Relaxed structures: Pnma CaZrO3(010) on R-3 La4Ti3O12(10-14)

2 cells of CaZrO3(010) on 1 of La4Ti3O12(10-14), with [100] along [1-210]; the film is strained by −3.1% and −3.8% in the plane and +2.5% along its normal. The learned potential PET-MAD placed the film on the substrate, for up to three pairs of terminations. DFT then relaxed up to 6 Å on each side of the interface, with the rest of the substrate held and the rest of the film rigid, and the same atoms of each slab alone.

The interface (20 Ca, 20 La, 120 O, 15 Ti and 20 Zr atoms), relaxed in r2SCAN+rVV10:
195
Lattice="5.5496 0 0 0 10.8004 0 0 0 53.76" pbc="T T F"
O 5.124 5.248 6.922
La 5.199 3.057 7.417
O 4.414 0.734 7.95
Ti 5.392 6.598 8.109
O 5.278 8.518 8.069
O 1.58 10.659 8.244
La 2.609 8.466 8.775
O 1.194 3.181 8.949
Ti 5.471 10.429 8.949
O 1.391 6.423 8.979
O 4.096 3.354 9.365
O 4.173 6.457 9.415
La 2.748 1.23 9.801
O 0.038 1.12 10.25
O 3.855 9.797 10.183
Ti 0.077 3.112 10.525
O 1.105 9.56 10.632
La 2.774 5.04 10.758
O 2.547 7.534 11.143
O 0.352 4.849 11.156
La 0.008 7.34 11.345
O 1.744 2.701 11.532
Ti 2.744 9.196 11.873
O 4.412 2.777 12.035
O 2.99 0.451 12.332
La 5.545 0.202 12.469
O 4.01 6.045 12.841
O 4.377 8.87 12.794
Ti 2.775 2.246 13.073
O 1.539 9.247 13.305
O 1.173 6.421 13.352
O 2.454 4.064 13.72
La 0 4.16 13.652
O 1.229 1.687 14.134
Ti 2.775 6.063 14.24
O 4.001 2.016 14.581
La 0 7.913 14.866
O 5.183 10.452 14.94
O 3.141 7.691 15.075
La 2.775 10.23 15.148
O 4.324 5.327 15.434
Ti 0 1.28 15.775
O 1.546 5.656 15.88
O 0.32 3.279 16.294
La 2.775 3.184 16.362
O 1.602 0.922 16.663
O 1.236 8.897 16.71
Ti 0 5.097 16.942
O 4.314 1.298 17.173
O 3.948 9.273 17.221
La 2.775 7.011 17.521
O 5.229 6.916 17.589
O 4.004 4.538 18.003
Ti 0 8.914 18.109
O 1.226 4.868 18.449
La 2.775 10.764 18.735
O 2.409 2.503 18.809
O 0.366 10.543 18.943
La 0 2.282 19.017
O 1.549 8.179 19.302
Ti 2.775 4.132 19.643
O 4.321 8.508 19.749
La 0 6.035 20.231
O 3.095 6.13 20.163
O 4.377 3.773 20.531
O 4.01 0.948 20.579
Ti 2.775 7.949 20.81
O 1.467 4.128 20.965
O 1.205 1.322 21.175
La 0.007 9.884 21.348
O 2.457 9.762 21.484
O 1.223 7.4 21.911
Ti 2.834 1.07 22.03
O 4.108 7.79 22.239
La 0.099 2.961 22.551
O 3.185 2.605 22.995
O 5.065 5.277 23.003
O 4.281 0.2 23.179
Ti 5.534 6.992 23.38
O 1.572 0.504 23.73
La 2.777 8.925 23.877
O 0.317 9.042 23.956
La 2.958 5.108 24.416
Ti 5.499 0.022 24.628
O 1.445 6.873 24.592
O 1.255 3.5 24.777
O 4.202 7.07 24.794
O 5.115 1.765 25.266
La 2.812 1.463 25.53
O 3.954 9.99 25.681
Ti 0.2 3.45 26.252
La 0.058 8.177 26.279
O 3.806 3.769 26.376
O 0.991 10.531 26.364
O 0.615 5.167 26.69
O 1.335 2.443 27.491
O 4.278 7.049 28.003
O 4.125 1.542 28.101
O 1.44 7.672 28.122
Zr 0.416 0.549 28.214
Zr 3.222 3.332 28.433
Zr 0.45 5.918 28.577
Zr 3.157 8.614 28.621
O 4.854 9.733 28.757
O 2.019 10.316 28.99
O 4.769 4.356 29.131
O 2.004 4.802 29.186
Ca 3.498 0.541 30.386
O 0.235 1.1 30.416
Ca 0.669 8.84 30.435
O 2.94 2.695 30.487
O 2.98 8.103 30.519
Ca 0.684 3.326 30.589
Ca 3.483 5.849 30.575
O 0.175 6.606 30.566
O 4.891 9.697 32.045
O 2.14 10.388 32.049
O 4.867 4.327 32.096
O 2.111 4.97 32.134
Zr 0.41 0.583 32.492
Zr 3.175 3.266 32.547
Zr 0.405 6.011 32.568
Zr 3.171 8.719 32.594
O 4.254 1.6 33.023
O 1.44 2.282 32.993
O 4.245 7.032 33.054
O 1.483 7.684 33.053
O 0.621 0.032 34.596
Ca 2.882 0.668 34.595
Ca 0.1 3.21 34.593
O 3.385 3.849 34.596
O 0.621 5.432 34.596
Ca 2.882 6.069 34.595
Ca 0.1 8.611 34.593
O 3.385 9.249 34.596
O 4.235 1.615 36.168
O 1.461 2.277 36.172
O 4.235 7.015 36.168
O 1.461 7.678 36.172
Zr 0.394 0.597 36.644
Zr 3.17 3.298 36.645
Zr 0.394 5.997 36.644
Zr 3.17 8.698 36.645
O 4.875 4.319 37.122
O 2.101 4.978 37.126
O 4.875 9.719 37.122
O 2.101 10.378 37.126
Ca 3.457 0.526 38.694
O 0.169 1.161 38.696
O 2.958 2.746 38.695
Ca 0.691 3.382 38.693
Ca 3.457 5.926 38.694
O 0.169 6.561 38.696
O 2.958 8.146 38.695
Ca 0.691 8.783 38.693
O 4.88 4.316 40.272
O 2.105 4.978 40.267
O 4.88 9.716 40.272
O 2.105 10.378 40.267
Zr 0.396 0.596 40.744
Zr 3.171 3.297 40.743
Zr 0.396 5.996 40.744
Zr 3.171 8.697 40.743
O 4.241 1.617 41.227
O 1.466 2.275 41.224
O 4.241 7.018 41.227
O 1.466 7.675 41.224
O 0.614 0.053 42.775
Ca 2.883 0.663 42.796
Ca 0.108 3.231 42.794
O 3.388 3.841 42.774
O 0.614 5.453 42.775
Ca 2.883 6.063 42.796
Ca 0.108 8.631 42.794
O 3.388 9.242 42.774
O 4.179 1.567 44.455
O 1.405 2.328 44.455
O 4.179 6.967 44.455
O 1.405 7.728 44.455
Zr 0.396 0.566 44.847
Zr 3.171 3.329 44.846
Zr 0.396 5.966 44.847
Zr 3.171 8.729 44.846
O 4.964 4.22 45.23
O 2.189 5.075 45.234
O 4.964 9.62 45.23
O 2.189 10.475 45.234
Ca 0.685 3.164 46.746
Ca 0.685 8.564 46.746
Ca 3.461 0.73 46.75
Ca 3.461 6.13 46.75
O 0.154 1.018 46.868
O 2.929 2.876 46.868
O 0.154 6.419 46.868
O 2.929 8.277 46.868

The strained slab of Pnma CaZrO3(010) alone (20 Ca, 60 O and 20 Zr atoms), relaxed in r2SCAN+rVV10:
100
Lattice="5.5496 0 0 0 10.8004 0 0 0 32" pbc="T T F"
O 4.182 1.526 6.586
O 1.41 2.347 6.575
O 4.183 6.927 6.58
O 1.41 7.748 6.58
Zr 0.426 0.725 7.099
Zr 3.199 3.153 7.099
Zr 0.425 6.125 7.099
Zr 3.2 8.553 7.099
O 4.753 4.412 7.494
O 1.978 4.864 7.495
O 4.754 9.812 7.494
O 1.979 10.265 7.494
Ca 3.456 0.424 8.948
Ca 0.679 3.455 8.952
Ca 3.455 5.824 8.95
Ca 0.68 8.854 8.951
O 0.194 1.198 9.051
O 2.966 2.679 9.05
O 0.192 6.598 9.05
O 2.967 8.079 9.05
O 4.868 4.324 10.592
O 2.094 4.955 10.588
O 4.87 9.723 10.593
O 2.096 10.357 10.588
Zr 0.395 0.592 11.104
Zr 3.167 3.286 11.103
Zr 0.395 5.992 11.105
Zr 3.168 8.687 11.103
O 4.267 1.633 11.609
O 1.49 2.248 11.609
O 4.266 7.033 11.61
O 1.49 7.648 11.608
O 0.62 0.031 13.138
Ca 2.881 0.668 13.136
Ca 0.099 3.21 13.134
O 3.384 3.848 13.137
O 0.62 5.431 13.138
Ca 2.881 6.068 13.136
Ca 0.099 8.61 13.134
O 3.384 9.249 13.137
O 4.234 1.614 14.709
O 1.46 2.277 14.714
O 4.234 7.014 14.709
O 1.46 7.677 14.714
Zr 0.393 0.597 15.185
Zr 3.169 3.297 15.186
Zr 0.393 5.997 15.185
Zr 3.169 8.697 15.186
O 4.874 4.318 15.663
O 2.1 4.977 15.667
O 4.874 9.718 15.663
O 2.1 10.377 15.667
Ca 3.456 0.525 17.235
O 0.168 1.161 17.237
O 2.957 2.745 17.237
Ca 0.69 3.382 17.234
Ca 3.456 5.926 17.235
O 0.168 6.561 17.237
O 2.957 8.146 17.237
Ca 0.69 8.782 17.234
O 4.879 4.315 18.813
O 2.104 4.977 18.808
O 4.879 9.715 18.813
O 2.104 10.378 18.808
Zr 0.395 0.595 19.285
Zr 3.17 3.296 19.285
Zr 0.395 5.995 19.285
Zr 3.17 8.696 19.285
O 4.24 1.617 19.768
O 1.465 2.274 19.765
O 4.24 7.017 19.768
O 1.465 7.674 19.765
O 0.613 0.052 21.316
Ca 2.882 0.662 21.338
Ca 0.107 3.231 21.335
O 3.387 3.841 21.316
O 0.613 5.453 21.316
Ca 2.882 6.062 21.338
Ca 0.107 8.631 21.335
O 3.387 9.241 21.316
O 4.178 1.566 22.996
O 1.404 2.327 22.996
O 4.178 6.966 22.996
O 1.404 7.727 22.996
Zr 0.395 0.565 23.388
Zr 3.171 3.329 23.387
Zr 0.395 5.965 23.388
Zr 3.171 8.729 23.387
O 4.963 4.219 23.771
O 2.188 5.074 23.776
O 4.963 9.619 23.771
O 2.188 10.474 23.776
Ca 3.46 0.729 25.292
Ca 0.684 3.163 25.288
Ca 3.46 6.129 25.292
Ca 0.684 8.564 25.288
O 0.153 1.018 25.409
O 2.928 2.876 25.409
O 0.153 6.418 25.409
O 2.928 8.276 25.409

The interface (20 Ca, 20 La, 120 O, 15 Ti and 20 Zr atoms), relaxed in r2SCAN+rVV10:
195
Lattice="5.5496 0 0 0 10.8004 0 0 0 53.76" pbc="T T F"
O 5.124 5.248 6.885
La 5.199 3.057 7.38
O 4.414 0.734 7.913
O 5.278 8.518 8.032
Ti 5.392 6.598 8.072
O 1.58 10.659 8.207
La 2.609 8.466 8.738
O 1.194 3.181 8.912
O 1.391 6.423 8.942
Ti 5.471 10.429 8.912
O 4.096 3.354 9.329
O 4.173 6.457 9.378
La 2.748 1.23 9.764
O 3.855 9.797 10.146
O 0.038 1.12 10.213
Ti 0.077 3.112 10.488
O 1.105 9.56 10.595
La 2.774 5.04 10.721
O 0.352 4.849 11.119
O 2.547 7.534 11.105
La 0.008 7.34 11.307
O 1.744 2.701 11.495
Ti 2.744 9.196 11.835
O 4.412 2.777 11.998
O 2.99 0.451 12.295
La 5.545 0.202 12.432
O 4.01 6.045 12.804
O 4.377 8.87 12.757
Ti 2.775 2.246 13.036
O 1.173 6.421 13.315
O 1.539 9.247 13.268
La 0 4.16 13.615
O 2.454 4.064 13.683
O 1.229 1.687 14.097
Ti 2.775 6.063 14.203
O 4.001 2.016 14.544
La 0 7.913 14.829
O 5.183 10.452 14.903
O 3.141 7.691 15.038
La 2.775 10.23 15.111
O 4.324 5.327 15.397
Ti 0 1.28 15.738
O 1.546 5.656 15.843
La 2.775 3.184 16.325
O 0.32 3.279 16.257
O 1.602 0.922 16.625
O 1.236 8.897 16.673
Ti 0 5.097 16.905
O 4.314 1.298 17.136
O 3.948 9.273 17.184
La 2.775 7.011 17.484
O 5.229 6.916 17.552
O 4.004 4.538 17.966
Ti 0 8.914 18.072
O 1.226 4.868 18.412
La 2.775 10.764 18.698
O 2.409 2.503 18.772
O 0.366 10.543 18.906
La 0 2.282 18.98
O 1.549 8.179 19.265
Ti 2.775 4.132 19.606
O 4.321 8.508 19.712
O 3.095 6.13 20.126
La 0 6.035 20.194
O 4.01 0.948 20.542
O 4.377 3.773 20.494
Ti 2.775 7.949 20.773
O 1.509 4.137 20.974
O 1.216 1.33 21.093
La 5.539 9.891 21.35
O 2.45 9.782 21.48
O 1.199 7.413 21.823
Ti 2.82 1.041 21.986
O 4.056 7.794 22.185
La 0.099 2.912 22.507
O 5.128 5.27 22.82
O 3.192 2.618 22.941
O 4.192 0.228 23.287
Ti 5.502 6.998 23.277
O 1.474 0.581 23.614
O 0.24 9.012 23.84
La 2.839 5.072 23.927
La 2.753 8.955 23.906
O 1.401 6.872 24.466
O 4.106 6.978 24.631
O 1.205 3.507 24.741
Ti 0.039 10.749 24.694
La 2.851 1.566 25.398
O 5.233 1.581 25.592
O 4.08 9.874 25.838
O 3.775 3.886 25.898
O 1.29 10.209 26.078
Ti 0.066 3.75 26.193
La 5.519 7.938 26.178
O 0.519 5.416 26.606
Ca 5.541 0.752 27.791
Ca 2.764 9.348 27.812
O 0.586 3.03 27.89
O 3.301 1.527 27.951
Ca 2.842 3.822 28.094
O 3.555 7.141 28.156
O 0.8 8.333 28.284
Ca 0.089 6.251 28.577
O 4.247 10.07 29.42
O 1.44 10.738 29.472
O 4.29 4.71 29.621
O 1.605 5.183 29.672
Zr 3.153 0.932 29.98
Zr 0.369 3.564 30.115
Zr 3.14 6.511 30.056
Zr 0.388 9.114 30.136
O 4.872 1.913 30.549
O 2.11 2.605 30.515
O 4.886 7.39 30.663
O 2.027 8.015 30.773
O 2.932 0.398 32.104
Ca 3.42 3.599 32.108
O 0.188 4.155 32.108
Ca 0.702 1.066 32.173
O 2.969 5.8 32.171
Ca 0.703 6.418 32.189
Ca 3.461 8.987 32.216
O 0.142 9.686 32.162
O 4.867 1.976 33.713
O 2.092 2.639 33.718
O 4.867 7.377 33.713
O 2.092 8.04 33.718
Zr 3.158 0.959 34.19
Zr 0.382 3.66 34.19
Zr 3.158 6.359 34.19
Zr 0.382 9.06 34.19
O 4.227 4.68 34.668
O 1.452 5.34 34.672
O 4.227 10.081 34.668
O 1.452 10.74 34.672
Ca 0.096 0.888 36.239
O 3.384 1.523 36.241
O 0.595 3.108 36.241
Ca 2.861 3.744 36.238
Ca 0.096 6.288 36.239
O 3.384 6.923 36.241
O 0.595 8.508 36.241
Ca 2.861 9.144 36.238
O 4.222 4.677 37.817
O 1.448 5.34 37.812
O 4.222 10.078 37.817
O 1.448 10.74 37.812
Zr 3.156 0.957 38.29
Zr 0.382 3.658 38.289
Zr 3.156 6.358 38.29
Zr 0.382 9.059 38.289
O 4.861 1.979 38.772
O 2.087 2.636 38.769
O 4.861 7.379 38.772
O 2.087 8.037 38.769
O 2.932 0.394 40.341
Ca 0.67 1.03 40.34
Ca 3.453 3.572 40.338
O 0.168 4.211 40.34
O 2.932 5.794 40.341
Ca 0.67 6.43 40.34
Ca 3.453 8.973 40.338
O 0.168 9.611 40.34
O 4.867 1.976 41.912
O 2.092 2.639 41.917
O 4.867 7.377 41.912
O 2.092 8.04 41.917
Zr 3.162 0.956 42.38
Zr 0.389 3.656 42.382
Zr 3.162 6.356 42.38
Zr 0.389 9.057 42.382
O 4.239 4.688 42.891
O 1.462 5.329 42.892
O 4.239 10.088 42.891
O 1.462 10.729 42.892
O 3.368 1.56 44.432
O 0.592 3.053 44.431
O 3.368 6.961 44.432
O 0.592 8.453 44.431
Ca 0.1 0.803 44.523
Ca 2.876 3.811 44.52
Ca 0.1 6.203 44.523
Ca 2.876 9.211 44.52
O 4.343 4.771 45.993
O 1.57 5.238 45.99
O 4.343 10.171 45.993
O 1.57 10.638 45.99
Zr 3.129 1.087 46.384
Zr 0.356 3.525 46.383
Zr 3.129 6.487 46.384
Zr 0.356 8.925 46.383
O 4.925 1.891 46.883
O 2.149 2.718 46.89
O 4.925 7.291 46.883
O 2.149 8.118 46.89

The strained slab of Pnma CaZrO3(010) alone (20 Ca, 60 O and 20 Zr atoms), relaxed in r2SCAN+rVV10:
100
Lattice="5.5496 0 0 0 10.8004 0 0 0 32" pbc="T T F"
O 3.427 1.634 6.583
O 0.598 3.491 6.604
O 3.37 6.523 6.603
O 0.651 8.387 6.582
Ca 0.094 1.257 6.701
Ca 2.878 3.753 6.688
Ca 0.103 6.269 6.692
Ca 2.868 8.76 6.703
O 4.22 10.058 7.97
O 1.447 10.758 7.966
O 4.085 4.522 8.403
O 1.311 5.491 8.402
Zr 3.157 0.937 8.512
Zr 0.382 9.082 8.513
Zr 0.384 3.7 8.682
Zr 3.159 6.315 8.682
O 4.958 1.888 8.97
O 2.093 2.628 9.044
O 4.87 7.386 9.036
O 2.182 8.126 8.972
O 2.958 0.415 10.628
O 0.183 9.602 10.627
Ca 0.684 1.028 10.664
Ca 3.44 3.566 10.658
O 0.161 4.212 10.709
O 2.935 5.807 10.709
Ca 0.666 6.452 10.655
Ca 3.457 8.991 10.665
O 4.866 1.976 12.236
O 2.09 2.639 12.241
O 4.866 7.377 12.236
O 2.09 8.04 12.241
Zr 3.157 0.959 12.713
Zr 0.381 3.659 12.713
Zr 3.157 6.359 12.713
Zr 0.381 9.06 12.713
O 4.226 4.68 13.191
O 1.451 5.34 13.195
O 4.226 10.081 13.191
O 1.451 10.74 13.195
Ca 0.094 0.888 14.763
O 3.382 1.523 14.764
O 0.593 3.108 14.764
Ca 2.86 3.744 14.761
Ca 0.094 6.288 14.763
O 3.382 6.923 14.764
O 0.593 8.508 14.764
Ca 2.86 9.144 14.761
O 4.221 4.677 16.34
O 1.446 5.34 16.336
O 4.221 10.078 16.34
O 1.446 10.74 16.336
Zr 3.155 0.957 16.813
Zr 0.381 3.658 16.812
Zr 3.155 6.358 16.813
Zr 0.381 9.059 16.812
O 4.86 1.979 17.295
O 2.085 2.636 17.293
O 4.86 7.379 17.295
O 2.085 8.036 17.293
O 2.93 0.393 18.864
Ca 0.669 1.03 18.863
Ca 3.451 3.572 18.861
O 0.166 4.211 18.864
O 2.93 5.794 18.864
Ca 0.669 6.43 18.863
Ca 3.451 8.972 18.861
O 0.166 9.611 18.864
O 4.866 1.976 20.436
O 2.09 2.639 20.44
O 4.866 7.377 20.436
O 2.09 8.04 20.44
Zr 3.16 0.956 20.903
Zr 0.387 3.656 20.906
Zr 3.16 6.356 20.903
Zr 0.387 9.057 20.906
O 4.237 4.688 21.415
O 1.461 5.328 21.415
O 4.237 10.088 21.415
O 1.461 10.729 21.415
Ca 0.098 0.803 23.046
O 3.367 1.56 22.955
O 0.591 3.053 22.955
Ca 2.874 3.811 23.044
Ca 0.098 6.203 23.046
O 3.367 6.96 22.955
O 0.591 8.453 22.955
Ca 2.874 9.211 23.044
O 4.342 4.77 24.516
O 1.568 5.238 24.514
O 4.342 10.171 24.516
O 1.568 10.638 24.514
Zr 3.128 1.087 24.907
Zr 0.355 3.525 24.907
Zr 3.128 6.487 24.907
Zr 0.355 8.925 24.907
O 4.923 1.891 25.406
O 2.147 2.718 25.413
O 4.923 7.291 25.406
O 2.147 8.118 25.413

The interface (20 Ca, 20 La, 120 O, 15 Ti and 20 Zr atoms), relaxed in r2SCAN+rVV10:
195
Lattice="5.5496 0 0 0 10.8004 0 0 0 53.76" pbc="T T F"
O 0.248 5.388 6.755
O 3.5 6.895 7.035
La 2.282 4.884 7.425
Ti 5.168 6.651 7.908
O 5.436 8.558 8.307
O 1.618 10.687 8.323
La 2.636 8.349 8.641
O 1.369 6.355 8.919
O 1.364 3.321 8.983
Ti 0.116 10.243 9.249
O 3.977 3.527 9.329
O 4.219 6.295 9.45
La 2.8 1.381 9.818
O 5.262 1.198 9.894
O 3.785 9.83 10.123
Ti 0.017 3.215 10.184
O 1.006 9.719 10.727
La 2.8 4.988 10.965
O 2.484 7.593 11.069
O 0.377 4.798 11.176
La 0.034 7.266 11.224
O 1.51 2.439 11.545
O 4.235 2.857 11.928
Ti 2.813 9.216 11.861
O 3.073 0.432 12.369
La 5.547 0.335 12.477
O 4.377 8.87 12.742
O 4.01 6.045 12.789
Ti 2.775 2.246 13.021
O 1.173 6.421 13.3
O 1.539 9.247 13.253
La 0 4.16 13.601
O 2.454 4.064 13.669
O 1.229 1.687 14.082
Ti 2.775 6.063 14.188
O 4.001 2.016 14.529
La 0 7.913 14.815
O 5.183 10.452 14.888
O 3.141 7.691 15.023
La 2.775 10.23 15.097
O 4.324 5.327 15.382
Ti 0 1.28 15.723
O 1.546 5.656 15.829
O 0.32 3.279 16.242
La 2.775 3.184 16.31
O 1.602 0.922 16.611
O 1.236 8.897 16.658
Ti 0 5.097 16.89
O 4.314 1.298 17.122
O 3.948 9.273 17.169
O 5.229 6.916 17.537
La 2.775 7.011 17.469
O 4.004 4.538 17.951
Ti 0 8.914 18.057
O 1.226 4.868 18.398
La 2.775 10.764 18.683
O 2.409 2.503 18.757
O 0.366 10.543 18.892
La 0 2.282 18.965
O 1.549 8.179 19.251
Ti 2.775 4.132 19.592
O 4.321 8.508 19.697
O 3.095 6.13 20.111
La 0 6.035 20.179
O 4.01 0.948 20.527
O 4.377 3.773 20.479
Ti 2.775 7.949 20.759
O 1.539 4.16 20.975
O 1.157 1.299 21.093
La 0.003 9.834 21.301
O 2.476 9.76 21.432
Ti 2.747 0.979 21.945
O 1.328 7.342 21.864
O 4.072 7.787 22.205
La 5.502 2.888 22.525
O 5.165 5.402 22.605
O 3.054 2.59 22.721
La 2.775 5.179 22.848
O 4.508 0.414 23.072
Ti 5.529 6.999 23.56
O 1.786 0.364 23.735
La 2.782 8.862 23.93
O 0.304 9.007 23.879
O 1.242 3.897 24.293
O 1.565 6.688 24.472
Ti 5.456 10.756 24.534
O 4.147 6.92 24.701
O 4.085 3.818 24.821
La 2.88 1.835 25.323
O 0.137 1.665 25.412
O 4.006 10.32 25.566
Ti 0.161 3.62 25.716
La 2.9 5.734 26.384
O 1.914 3.524 26.744
O 5.267 5.083 26.746
O 4.152 2.068 27.863
O 4.072 7.362 27.977
O 1.526 6.764 28.115
O 1.511 1.229 28.362
Zr 5.2 0.534 28.622
Zr 5.303 5.869 28.641
Zr 2.41 3.005 28.67
Zr 2.481 8.433 28.776
O 0.832 9.555 29.024
O 3.646 4.675 29.078
O 3.686 10.046 29.15
O 0.899 4.227 29.319
Ca 2.171 0.307 30.57
O 5.401 1.014 30.608
Ca 2.221 5.647 30.624
Ca 5 8.696 30.647
O 2.734 2.505 30.722
Ca 4.953 3.29 30.688
O 5.497 6.467 30.689
O 2.715 7.904 30.681
O 3.582 4.804 32.233
O 0.819 9.6 32.199
O 3.574 10.204 32.202
O 0.795 4.173 32.275
Zr 5.257 0.451 32.718
Zr 2.494 3.123 32.723
Zr 5.277 5.864 32.711
Zr 2.501 8.55 32.75
O 1.405 1.463 33.217
O 4.198 2.109 33.232
O 1.409 6.899 33.244
O 4.192 7.529 33.224
Ca 2.789 0.527 34.766
Ca 0.022 3.069 34.764
O 2.287 3.708 34.767
O 5.051 5.29 34.768
Ca 2.789 5.927 34.766
Ca 0.022 8.469 34.764
O 2.287 9.108 34.767
O 5.051 10.691 34.768
O 1.437 1.473 36.339
O 4.211 2.136 36.344
O 1.437 6.873 36.339
O 4.211 7.536 36.344
Zr 5.277 0.456 36.815
Zr 2.501 3.156 36.816
Zr 5.277 5.856 36.815
Zr 2.501 8.556 36.816
O 0.796 4.177 37.293
O 3.571 4.836 37.297
O 0.796 9.577 37.293
O 3.571 10.237 37.297
Ca 2.215 0.385 38.865
O 5.503 1.02 38.867
O 2.714 2.604 38.867
Ca 4.98 3.241 38.864
Ca 2.215 5.785 38.865
O 5.503 6.42 38.867
O 2.714 8.005 38.867
Ca 4.98 8.641 38.864
O 0.792 4.174 40.443
O 3.567 4.837 40.438
O 0.792 9.574 40.443
O 3.567 10.237 40.438
Zr 5.275 0.454 40.916
Zr 2.501 3.155 40.915
Zr 5.275 5.854 40.916
Zr 2.501 8.555 40.915
O 1.431 1.476 41.398
O 4.206 2.133 41.395
O 1.431 6.876 41.398
O 4.206 7.533 41.395
O 2.284 3.7 42.946
O 5.058 5.312 42.946
O 2.284 9.1 42.946
O 5.058 10.712 42.946
Ca 2.788 0.521 42.968
Ca 0.014 3.09 42.965
Ca 2.788 5.922 42.968
Ca 0.014 8.49 42.965
O 1.492 1.425 44.626
O 4.267 2.186 44.626
O 1.492 6.825 44.626
O 4.267 7.586 44.626
Zr 5.275 0.424 45.018
Zr 2.5 3.188 45.018
Zr 5.275 5.824 45.018
Zr 2.5 8.588 45.018
O 0.708 4.078 45.401
O 3.483 4.933 45.406
O 0.708 9.478 45.401
O 3.483 10.333 45.406
Ca 2.211 0.588 46.922
Ca 4.986 3.022 46.918
Ca 2.211 5.989 46.922
Ca 4.986 8.423 46.918
O 5.517 0.877 47.039
O 2.743 2.735 47.039
O 5.517 6.277 47.039
O 2.743 8.135 47.039
